Relaxed surfaces of C3Ta2Mg2 (R-3m)

Miller indices refer to the conventional cell with roughly a = 3.1 Å, c = 30.3 Å. A slab's termination, or an adsorbate's site, needn't be the most stable one. Unless it was free, the lattice is the bulk crystal's, which may come from another functional.

A (0001) slab (6 C, 4 Mg and 4 Ta atoms), relaxed in LDA:
14
Lattice="3.1434 0 0 -1.5717 2.7222 0 0 0 32.6144" pbc="T T F"
Mg 0 0 7.499
C 0 1.815 8.679
Ta 1.572 0.907 9.913
C 0 0 11.186
Ta 0 1.815 12.464
C 1.572 0.907 13.668
Mg 0 0 14.911
Mg 0 1.815 17.703
C 1.572 0.907 18.946
Ta 0 0 20.151
C 0 1.815 21.428
Ta 1.572 0.907 22.701
C 0 0 23.936
Mg 0 1.815 25.115
